Relaxed crystal structures

Mo2TeSe3 (P21/m), relaxed in r2SCAN+rVV10:
{"group": "P2_1/m", "cell": {"a": 5.816, "b": 3.363, "c": 13.511, "beta": 89.16}, "sites": [["Mo", "2e", 0.0703, 0.25, 0.2396], ["Mo", "2e", 0.5795, 0.75, 0.2398], ["Te", "2e", 0.402, 0.25, 0.3779], ["Se", "2e", 0.9049, 0.75, 0.3614], ["Se", "2e", 0.4117, 0.25, 0.1205], ["Se", "2e", 0.9132, 0.75, 0.1172]]}

AgAuTeSe3 (P21/m), relaxed in r2SCAN+rVV10:
{"group": "P2_1/m", "cell": {"a": 4.437, "b": 7.856, "c": 8.646, "beta": 96.69}, "sites": [["Ag", "2e", 0.4893, 0.25, 0.6482], ["Au", "2a", 0, 0, 0], ["Te", "2e", 0.3828, 0.25, 0.9502], ["Se", "2e", 0.3977, 0.25, 0.35], ["Se", "4f", 0.0628, 0.0102, 0.2923]]}

AgAuTeSe3 (P21/m), relaxed in r2SCAN+rVV10:
{"group": "P2_1/m", "cell": {"a": 4.363, "b": 7.854, "c": 8.564, "beta": 90.37}, "sites": [["Ag", "2e", 0.4849, 0.25, 0.6526], ["Au", "2a", 0, 0, 0], ["Se", "2e", 0.3381, 0.25, 0.9472], ["Te", "2e", 0.4453, 0.25, 0.3368], ["Se", "4f", 0.0648, 0.9996, 0.2917]]}
